Relaxed structures from a DFT study of gaseous IrCl(PF3); name: chloro(trifluorophosphine)iridium

They can include metastable forms and fragments. An ion may have rearranged or come apart. Learned potentials proposed many of the starting structures.

The neutral form of IrCl(PF3) (1 Cl, 3 F, 1 Ir and 1 P atoms, triplet), relaxed in ωB97X-D3(BJ):
6
pbc="F F F"
Ir -1.339 -0.056 0.519
Cl -3.434 -0.195 1.423
F 1.816 -0.674 0.496
P 0.667 0.039 -0.278
F 0.947 -0.546 -1.695
F 1.343 1.431 -0.466

The cation of IrCl(PF3) (1 Cl, 3 F, 1 Ir and 1 P atoms, charge +1, doublet), relaxed in ωB97X-D3(BJ):
6
pbc="F F F"
Ir -1.422 -0.929 -0.464
Cl -2.136 -0.136 1.387
F 1.284 -0.351 0.947
P 0.462 0.049 -0.268
F 1.407 -0.196 -1.442
F 0.405 1.564 -0.16

The anion of IrCl(PF3) (1 Cl, 3 F, 1 Ir and 1 P atoms, charge -1, doublet), relaxed in ωB97X-D3(BJ):
6
pbc="F F F"
Ir -1.308 -0.07 0.533
Cl -3.474 -0.201 1.39
F 1.864 -0.613 0.5
P 0.599 0.034 -0.238
F 0.981 -0.579 -1.667
F 1.338 1.427 -0.518
